Relaxed structures from a DFT study of interstitial F in a stack of amorphous Al2O3 between TaN(001) electrodes with 4.8 more O per nm²

They can include metastable forms and reference structures, such as a clean host or a free molecule. Learned potentials proposed many of the starting structures, and made any amorphous part.

A periodic cell (Al74FN65O123Ta65), relaxed in r2SCAN:
328
Lattice="11.2093 0 0 0 11.2093 0 0.498 0.6534 28.3626" pbc="T T T"
N 8.283 6.143 0.037
N 5.542 7.932 0.026
N 0.658 0.16 0.09
Ta 2.857 0.578 0.105
N 9.179 1.951 0.141
N 2.352 2.768 0.106
N 6.656 3.677 0.102
N 10.82 4.52 0.092
N 3.88 5.36 0.087
Ta 7.729 8.365 0.09
Ta 0.958 9.146 0.113
N 3.117 9.64 0.118
Ta 5.29 10.142 0.119
N 7.48 10.595 0.13
Ta 9.684 10.957 0.2
N 4.569 3.127 2.046
N 5.951 5.838 2.024
Ta 1.296 7.226 2.03
Ta 4.92 0.915 2.141
N 0.305 2.367 2.102
N 1.719 5.024 2.133
Ta 10.08 8.837 2.149
Ta 0.361 0.257 2.204
N 2.672 0.639 2.221
N 7.076 1.557 2.212
N 3.543 7.455 2.211
Ta 5.817 7.95 2.152
Ta 9.311 1.936 2.323
Ta 2.421 2.902 2.303
Ta 6.556 3.809 2.295
N 8.72 4.091 2.299
Ta 10.891 4.384 2.287
Ta 3.867 5.25 2.284
Ta 8.136 6.235 2.253
N 10.374 6.625 2.255
Ta 2.981 9.534 2.292
Ta 7.239 10.507 2.276
N 7.984 8.428 2.373
N 0.896 9.384 2.418
N 5.093 9.944 2.387
N 9.431 10.946 2.408
Ta 2.673 0.767 4.306
Ta 11.208 2.312 4.316
Ta 4.28 3.249 4.274
Ta 6.218 5.769 4.282
N 1.369 6.994 4.256
N 4.789 1.066 4.447
Ta 6.923 1.336 4.435
N 10.803 4.511 4.419
Ta 1.874 4.878 4.396
N 5.582 7.902 4.423
N 9.99 8.864 4.443
N 3.183 9.84 4.428
N 7.614 10.514 4.413
N 0.633 0.132 4.475
N 8.982 2.056 4.47
N 6.456 3.528 4.45
N 4.021 5.473 4.465
N 8.356 6.39 4.457
Ta 3.408 7.616 4.461
Ta 7.69 8.419 4.521
N 2.117 2.778 4.576
Ta 8.581 4.212 4.623
Ta 10.493 6.714 4.633
Ta 1.037 9.161 4.609
Ta 5.37 10.112 4.555
Ta 9.689 11.134 4.555
N 4.515 3.177 6.467
N 2.616 0.623 6.629
N 7.056 1.541 6.555
Ta 9.281 1.786 6.631
N 0.127 2.51 6.56
Ta 6.664 3.786 6.588
Ta 10.766 4.635 6.594
N 1.728 5.026 6.618
Ta 3.919 5.184 6.636
N 6.048 5.848 6.581
Ta 1.247 7.164 6.562
Ta 10.107 8.78 6.628
Ta 2.956 9.568 6.561
Ta 7.196 10.515 6.554
Ta 0.36 0.294 6.693
Ta 8.216 6.096 6.654
N 3.477 7.42 6.665
Ta 5.658 8.027 6.704
N 7.873 8.355 6.747
N 5.021 10.159 6.749
N 9.38 10.815 6.674
Ta 4.841 1.122 6.781
Ta 2.296 2.863 6.78
N 0.89 9.37 6.847
N 10.293 6.7 6.87
N 8.777 3.954 6.958
Ta 6.747 1.4 8.725
N 9.087 1.879 8.724
N 10.869 4.543 8.749
N 1.378 7.061 8.731
N 3.012 9.634 8.744
N 7.315 10.545 8.716
Ta 4.28 3.201 8.766
N 6.487 3.592 8.812
Ta 1.781 4.806 8.823
N 4.069 5.358 8.776
N 9.963 8.854 8.82
Ta 9.71 11.065 8.791
Ta 2.479 0.718 8.916
N 4.63 0.937 8.939
Ta 11.33 2.39 8.894
N 8.181 6.211 8.857
Ta 3.576 7.513 8.925
Ta 5.175 9.932 8.925
N 0.507 11.37 8.901
N 2.192 2.775 9.023
N 5.713 7.762 9.002
Ta 10.496 6.774 9.101
Ta 7.693 8.479 9.053
Ta 8.583 3.94 9.176
Ta 0.928 9.147 9.153
Ta 6.209 5.608 9.42
O 6.403 1.24 10.72
O 3.409 7.296 10.738
O 11.231 2.364 10.762
O 4.153 2.97 10.848
F 9.431 4.942 10.801
O 2.728 0.669 10.868
O 1.764 4.913 10.888
O 10.816 6.832 10.907
O 8.001 8.9 10.855
O 0.921 9.295 10.935
O 4.934 10.219 10.886
O 9.787 11.26 10.901
Al 4.588 1.076 10.964
O 8.518 2.917 11.089
O 6.18 5.296 11.208
Al 2.816 3.722 11.789
Al 8.948 10.008 11.838
Al 7.556 1.698 11.905
Al 10.777 1.19 11.97
Al 0.712 5.99 11.969
Al 9.63 3.883 12.251
Al 3.334 6.834 12.422
Al 4.313 9.623 12.427
O 4.39 0.948 12.748
Al 0.959 9.245 12.741
O 8.042 11.356 12.749
Al 2.478 0.696 12.794
O 2.009 2.554 12.849
Al 6.668 4.601 12.798
O 3.451 5.079 12.839
O 1.621 7.311 12.766
O 10.175 9.24 12.82
O 2.665 9.971 12.826
O 6.536 2.79 12.882
O 11.172 4.724 12.942
O 4.611 7.907 12.911
O 0.639 11.387 12.998
O 10.185 2.416 13.139
O 8.399 4.803 13.162
O 7.116 7.113 13.19
Al 5.412 1.862 13.883
Al 6.107 8.338 13.899
Al 8.443 6.374 13.984
O 5.205 9.967 13.988
Al 0.385 3.325 14.115
O 5.708 4.892 14.243
O 10.014 7.078 14.442
Al 3.927 4.534 14.509
O 7.867 9.225 14.519
Al 7.972 11.075 14.534
Al 9.946 8.965 14.573
O 0.607 9.283 14.676
O 2.682 0.429 14.785
O 4.237 2.737 14.81
O 6.628 1.012 14.878
Al 0.454 11.413 14.927
O 9.749 11.052 14.982
O 0.779 1.947 15.126
O 2.25 4.092 15.174
Al 3.902 10.387 15.187
Al 2.558 2.226 15.492
O 10.548 4.165 15.528
Al 10.783 5.918 15.613
Al 6.019 6.007 15.577
O 3.992 6.113 15.59
O 7.801 6.184 15.589
O 5.836 7.882 15.646
O 1.248 6.495 15.781
O 3.153 8.854 15.785
Al 1.482 8.283 15.872
Al 7.677 8.829 16.314
O 9.587 8.997 16.454
Al 6.328 0.694 16.613
Al 2.524 5.285 16.595
Al 4.248 7.725 16.642
O 7.677 10.68 16.606
O 4.8 11.002 16.62
O 0.361 11.093 16.73
Al 9.707 11.009 16.917
Al 9.685 3.423 16.951
O 8.074 4.052 17.089
O 9.926 6.294 17.129
O 9.62 1.679 17.257
O 2.544 1.859 17.261
O 6.066 5.511 17.274
O 3.971 4.238 17.351
Al 8.072 5.901 17.446
O 0.843 8.347 17.525
O 6.236 2.048 17.584
O 7.594 7.708 17.653
Al 10.327 7.905 17.69
Al 6.464 3.716 17.81
O 1.535 4.298 17.765
Al 1.553 0.487 17.907
O 3.165 6.812 17.887
O 4.967 8.768 17.989
Al 4.301 10.416 18.279
Al 2.973 3.24 18.418
O 2.605 10.422 18.376
O 10.177 3.881 18.666
Al 4.621 5.391 18.671
O 9.588 10.899 18.778
Al 1.842 7.639 18.856
Al 6.358 8.065 18.859
Al 10 1.447 18.994
Al 0.482 4.7 19.043
O 0.558 1.294 19.241
O 8.07 5.517 19.263
O 0.586 6.412 19.339
O 9.881 8.216 19.302
O 5.808 4.163 19.392
O 5.583 6.707 19.579
O 3.291 4.656 19.707
O 7.257 9.302 19.657
O 5.105 11.148 19.672
O 3.094 2.001 19.883
Al 9.011 9.663 20.004
Al 9.006 4.254 20.148
O 9.213 2.304 20.365
O 1.568 8.394 20.437
O 0.925 3.785 20.518
Al 6.588 5.479 20.497
Al 1.45 2.086 20.554
Al 11.032 7.625 20.58
Al 6.455 10.501 20.749
Al 4.377 1.158 20.991
O 8.181 10.959 21.086
O 10.06 5.32 21.256
O 7.594 4.242 21.357
Al 3.668 4.357 21.374
O 10.002 9.012 21.475
Al 8.713 1.269 21.708
O 4.969 5.506 21.711
O 5.925 0.661 21.837
O 7.692 6.843 21.815
Al 0.602 4.908 21.95
O 5.877 9.144 21.858
O 3.535 11.057 21.984
O 4.242 2.792 22.066
O 0.572 6.824 22.083
O 1.382 1.434 22.168
Al 1.749 8.182 22.299
O 10.154 0.601 22.548
O 2.355 4.929 22.528
Al 9.089 6.107 22.576
O 3.525 8.148 22.595
O 1.077 9.846 22.661
Al 10.52 10.066 22.735
Al 6.882 8.011 22.822
Al 4.462 9.729 22.799
O 7.721 2.064 22.946
Al 4.375 6.606 22.933
O 11.15 3.568 22.973
Al 7.443 3.794 23.021
Al 2.107 11.221 23.004
Al 11.188 1.856 23.304
Al 6.508 0.787 23.512
O 8.772 4.737 23.688
Al 4.545 3.038 23.82
O 5.832 7.02 23.825
O 9.797 7.156 23.881
O 5.99 4.121 23.962
O 7.798 8.832 24.054
O 5.607 10.341 24.078
O 1.58 7.834 24.333
O 5.138 1.52 24.423
O 3.879 5.713 24.383
O 3.176 10.321 24.367
O 1.071 0.812 24.535
O 2.888 3.176 24.549
Al 10.228 4.093 24.544
Al 2.302 4.913 24.486
O 10.335 9.78 24.49
O 9.988 2.313 24.636
O 0.485 5.246 24.603
O 7.782 11.434 24.686
Al 11.337 6.941 24.754
Al 5.554 5.556 25.06
Al 9.226 8.422 25.09
Al 2.489 8.941 25.346
Al 6.994 9.932 25.277
Al 4.513 11.301 25.328
Al 8.872 1.316 25.519
Al 2.081 1.995 25.559
Al 11.306 10.78 25.565
O 9.548 4.568 26.221
O 10.569 7.576 26.243
O 5.016 4.197 26.333
O 2.282 5.359 26.317
O 6.517 6.347 26.338
O 3.795 8.337 26.33
O 3.302 1.032 26.37
O 8.183 9.118 26.426
O 1.355 9.874 26.366
O 7.757 2.22 26.493
O 0.87 2.835 26.451
O 5.75 10.664 26.467
O 10.099 11.637 26.478
Ta 9.315 4.652 27.989
Ta 4.936 3.89 28.109
Ta 2.268 5.53 28.092
Ta 6.704 6.518 28.163
N 1.777 7.609 28.173
Ta 3.876 8.158 28.216
N 5.403 1.771 28.253
Ta 7.441 2.134 28.313
Ta 0.567 2.982 28.301
Ta 10.866 7.493 28.305
N 10.415 9.513 28.331

A periodic cell (Al74FN65O123Ta65), relaxed in r2SCAN:
328
Lattice="11.2093 0 0 0 11.2093 0 0.498 0.6534 28.3626" pbc="T T T"
N 0.676 0.147 0.08
Ta 2.866 0.595 0.101
N 9.151 1.95 0.126
N 2.338 2.758 0.12
N 6.643 3.655 0.123
N 10.814 4.504 0.092
N 3.897 5.353 0.094
N 5.609 7.94 0.092
Ta 7.832 8.308 0.088
Ta 0.975 9.133 0.11
N 3.117 9.649 0.147
Ta 5.285 10.202 0.107
N 7.439 10.553 0.197
Ta 9.696 11.021 0.203
N 5.968 5.797 2.04
Ta 1.29 7.22 2.047
Ta 4.875 0.937 2.072
N 0.292 2.341 2.126
N 4.561 3.15 2.086
N 1.697 5.016 2.092
Ta 10.053 8.768 2.134
Ta 0.365 0.243 2.189
Ta 8.176 6.272 2.207
N 3.549 7.425 2.183
Ta 5.82 7.9 2.217
N 2.655 0.618 2.286
N 7.061 1.55 2.267
Ta 9.28 1.919 2.319
Ta 2.41 2.888 2.325
Ta 6.574 3.786 2.32
N 8.714 4.09 2.289
Ta 10.878 4.355 2.275
Ta 3.83 5.238 2.269
N 10.388 6.59 2.296
N 7.945 8.49 2.337
Ta 2.963 9.516 2.327
N 5.102 9.942 2.298
N 0.862 9.371 2.397
Ta 7.228 10.56 2.357
N 9.434 10.909 2.385
N 4.852 1.045 4.348
Ta 11.182 2.28 4.33
Ta 4.277 3.198 4.322
Ta 1.866 4.858 4.318
Ta 6.205 5.753 4.293
N 1.343 6.971 4.275
N 0.653 0.135 4.434
N 8.968 2.055 4.448
N 10.799 4.491 4.418
N 4 5.444 4.447
Ta 3.386 7.619 4.398
N 9.992 8.839 4.421
N 3.205 9.839 4.441
Ta 5.4 10.117 4.43
Ta 2.758 0.783 4.477
N 6.452 3.518 4.475
N 8.327 6.388 4.458
N 5.565 7.898 4.493
Ta 7.682 8.427 4.469
N 7.624 10.522 4.477
Ta 9.69 11.106 4.513
Ta 6.923 1.344 4.555
N 2.088 2.78 4.583
Ta 8.554 4.208 4.593
Ta 10.467 6.68 4.639
Ta 1.039 9.164 4.59
N 4.521 3.216 6.519
Ta 0.349 0.212 6.646
Ta 4.725 1.141 6.638
Ta 9.298 1.712 6.571
N 0.126 2.446 6.59
Ta 6.665 3.77 6.61
Ta 10.813 4.635 6.581
N 1.77 4.989 6.579
Ta 3.951 5.204 6.624
N 6.035 5.851 6.595
Ta 1.215 7.124 6.573
N 3.45 7.417 6.644
Ta 10.094 8.732 6.593
Ta 3.006 9.539 6.561
N 5.051 10.211 6.647
Ta 7.203 10.472 6.603
N 9.39 10.758 6.625
N 2.559 0.57 6.658
Ta 8.185 6.055 6.671
N 7.872 8.319 6.728
N 6.999 1.495 6.798
Ta 2.278 2.82 6.784
N 8.825 3.888 6.818
Ta 5.637 8.061 6.787
N 0.918 9.323 6.831
N 10.26 6.657 6.878
N 9.226 1.819 8.649
N 6.38 3.667 8.737
N 10.864 4.507 8.735
N 1.368 7.033 8.742
N 3.018 9.646 8.737
N 7.368 10.581 8.733
Ta 9.689 10.967 8.734
Ta 4.211 3.188 8.771
Ta 1.81 4.778 8.806
N 4.038 5.37 8.775
N 9.956 8.806 8.809
Ta 2.513 0.686 8.887
N 4.741 1.002 8.856
Ta 11.326 2.41 8.926
Ta 8.58 3.967 8.931
N 8.161 6.177 8.887
Ta 3.587 7.534 8.921
Ta 5.21 9.909 8.865
N 0.512 11.387 8.852
N 2.163 2.729 9.03
Ta 7.664 8.446 9.038
Ta 7.046 1.601 9.056
Ta 10.504 6.779 9.07
N 5.696 7.739 9.075
Ta 0.917 9.152 9.116
Ta 6.168 5.641 9.404
O 7.981 2.72 10.485
O 3.378 7.316 10.745
O 2.726 0.67 10.849
O 11.232 2.319 10.798
O 4.17 2.939 10.838
O 9.723 11.154 10.839
O 6.407 1.052 10.855
F 9.444 4.525 10.852
O 1.782 4.874 10.902
O 10.685 6.644 10.918
O 7.981 8.788 10.858
O 0.886 9.246 10.914
O 4.859 10.195 10.874
Al 4.602 0.964 10.955
O 6.188 5.292 11.189
Al 2.874 3.712 11.782
Al 8.897 9.916 11.816
Al 10.623 1.103 11.877
Al 0.688 5.905 11.918
Al 7.696 1.696 11.966
Al 9.676 3.916 12.431
Al 3.307 6.801 12.397
Al 4.239 9.59 12.399
Al 2.429 0.722 12.748
O 9.402 2.196 12.662
O 1.565 7.234 12.74
Al 0.937 9.11 12.709
O 7.981 11.199 12.732
O 4.345 0.95 12.75
Al 6.664 4.633 12.788
O 10.18 9.215 12.805
O 2.584 9.97 12.812
O 2.073 2.62 12.917
O 6.57 2.817 12.851
O 3.483 5.066 12.858
O 4.541 7.888 12.948
O 0.567 0.335 12.997
O 11.235 4.591 13.003
O 8.406 4.847 13.183
O 7.053 7.085 13.205
Al 5.427 1.867 13.823
Al 6.051 8.332 13.896
Al 8.424 6.431 13.996
O 5.165 9.956 13.963
Al 0.794 3.569 14.321
O 5.745 4.886 14.272
O 10.018 7.086 14.439
Al 3.985 4.541 14.531
O 7.882 9.179 14.532
Al 7.955 11.033 14.5
Al 9.952 8.989 14.569
O 0.604 9.268 14.652
O 2.646 0.416 14.79
O 6.626 0.999 14.833
O 4.264 2.73 14.815
Al 0.442 11.473 14.89
O 9.741 11.065 14.964
O 0.785 2.015 15.101
O 2.29 4.124 15.197
Al 3.894 10.389 15.172
Al 2.635 2.146 15.504
O 10.636 4.22 15.558
Al 6.04 6.024 15.592
O 4.009 6.114 15.603
O 7.818 6.223 15.607
Al 10.774 5.981 15.654
O 5.829 7.892 15.656
O 1.257 6.515 15.786
O 3.153 8.864 15.785
Al 1.482 8.311 15.874
Al 7.685 8.83 16.32
O 9.597 9.021 16.459
Al 6.33 0.705 16.572
Al 4.25 7.746 16.648
O 7.67 10.684 16.584
O 4.792 11.022 16.601
Al 2.561 5.341 16.65
O 0.367 11.13 16.694
Al 9.707 11.029 16.899
Al 9.739 3.448 16.965
O 8.126 4.077 17.075
O 9.927 6.336 17.156
O 9.644 1.701 17.254
O 2.557 1.861 17.265
O 6.095 5.498 17.278
O 3.977 4.25 17.352
O 6.271 2.06 17.543
Al 8.087 5.921 17.467
O 0.845 8.38 17.526
O 7.592 7.721 17.665
Al 10.332 7.948 17.706
Al 6.529 3.715 17.814
O 1.55 4.316 17.771
Al 1.55 0.49 17.904
O 3.154 6.835 17.876
O 4.966 8.784 17.997
Al 4.307 10.438 18.274
Al 2.985 3.251 18.429
O 2.608 10.427 18.36
O 10.204 3.904 18.676
Al 4.67 5.365 18.681
O 9.595 10.906 18.761
Al 1.846 7.676 18.861
Al 6.356 8.08 18.871
Al 10.007 1.449 18.995
Al 0.505 4.723 19.06
O 0.567 1.301 19.237
O 8.086 5.519 19.271
O 0.599 6.438 19.335
O 9.884 8.233 19.316
O 5.85 4.149 19.391
O 5.598 6.702 19.572
O 3.324 4.655 19.708
O 7.262 9.316 19.658
O 5.109 11.165 19.667
O 3.099 2.007 19.88
Al 9.014 9.68 20.011
Al 9.025 4.261 20.161
O 9.225 2.313 20.36
O 1.573 8.42 20.441
O 0.95 3.798 20.524
Al 6.609 5.489 20.518
Al 1.457 2.092 20.559
Al 11.042 7.642 20.592
Al 6.458 10.513 20.75
Al 4.381 1.166 21.002
O 8.186 10.98 21.072
O 10.075 5.33 21.261
O 7.612 4.246 21.366
Al 3.677 4.363 21.386
O 10.004 9.026 21.482
Al 8.722 1.282 21.711
O 4.984 5.509 21.712
O 5.93 0.668 21.837
O 7.692 6.842 21.814
O 5.884 9.148 21.853
Al 0.616 4.916 21.97
O 3.541 11.059 21.985
O 4.246 2.796 22.072
O 0.59 6.831 22.077
O 1.391 1.434 22.168
Al 1.76 8.187 22.314
O 10.163 0.605 22.538
O 2.37 4.939 22.533
Al 9.095 6.111 22.582
O 3.537 8.145 22.591
O 1.084 9.848 22.665
Al 10.53 10.073 22.745
Al 6.884 8.012 22.828
Al 4.468 9.73 22.803
O 7.723 2.068 22.945
Al 4.384 6.603 22.943
O 11.158 3.563 22.968
Al 7.449 3.798 23.033
Al 2.115 11.222 23.012
Al 11.196 1.854 23.309
Al 6.514 0.786 23.515
O 8.782 4.742 23.689
Al 4.548 3.04 23.834
O 5.838 7.021 23.832
O 9.813 7.165 23.87
O 5.994 4.124 23.969
O 7.805 8.828 24.058
O 5.618 10.342 24.073
O 1.592 7.832 24.334
O 5.144 1.519 24.422
O 3.886 5.712 24.39
O 3.188 10.31 24.361
O 1.076 0.81 24.534
Al 10.237 4.089 24.544
Al 2.309 4.916 24.511
O 10.342 9.787 24.494
O 9.986 2.311 24.625
O 2.888 3.177 24.555
O 0.491 5.249 24.587
O 7.793 11.43 24.679
Al 11.346 6.943 24.762
Al 5.551 5.549 25.085
Al 9.239 8.425 25.089
Al 7.006 9.931 25.283
Al 4.517 11.301 25.327
Al 2.503 8.936 25.353
Al 8.872 1.319 25.521
Al 2.08 1.995 25.569
Al 11.311 10.781 25.58
O 9.556 4.555 26.208
O 10.567 7.583 26.237
O 5.008 4.195 26.342
O 2.28 5.375 26.326
O 3.804 8.335 26.346
O 3.3 1.018 26.358
O 6.509 6.35 26.355
O 8.205 9.122 26.429
O 1.368 9.868 26.363
O 7.747 2.198 26.498
O 0.866 2.835 26.452
O 5.749 10.648 26.461
O 10.1 11.646 26.477
Ta 9.327 4.632 27.978
Ta 4.928 3.846 28.118
Ta 2.282 5.576 28.105
N 5.394 1.771 28.164
Ta 6.704 6.512 28.182
N 1.755 7.61 28.208
Ta 3.885 8.162 28.232
Ta 7.426 2.109 28.327
Ta 0.559 2.94 28.312
N 8.773 6.736 28.33
Ta 10.784 7.47 28.316
N 10.456 9.567 28.329
